Relaxed crystal structures

CaMn2Pt2 (I4/mmm), relaxed in r2SCAN:
{"group": "I4/mmm", "cell": {"a": 4.122, "c": 11.417}, "sites": [["Ca", "2a", 0, 0, 0], ["Mn", "4d", 0, 0.5, 0.25], ["Pt", "4e", 0, 0, 0.3867]]}

LaMn2Al2 (I4/mmm), relaxed in r2SCAN:
{"group": "I4/mmm", "cell": {"a": 4.432, "c": 10.583}, "sites": [["La", "2a", 0, 0, 0], ["Al", "4d", 0, 0.5, 0.25], ["Mn", "4e", 0, 0, 0.3828]]}

CaMn2Al2 (I4/mmm), relaxed in r2SCAN:
{"group": "I4/mmm", "cell": {"a": 4.336, "c": 10.667}, "sites": [["Ca", "2a", 0, 0, 0], ["Al", "4d", 0, 0.5, 0.25], ["Mn", "4e", 0, 0, 0.3846]]}

LaMn2Ga2 (I4/mmm), relaxed in r2SCAN:
{"group": "I4/mmm", "cell": {"a": 4.476, "c": 10.171}, "sites": [["La", "2a", 0, 0, 0], ["Ga", "4d", 0, 0.5, 0.25], ["Mn", "4e", 0, 0, 0.3755]]}
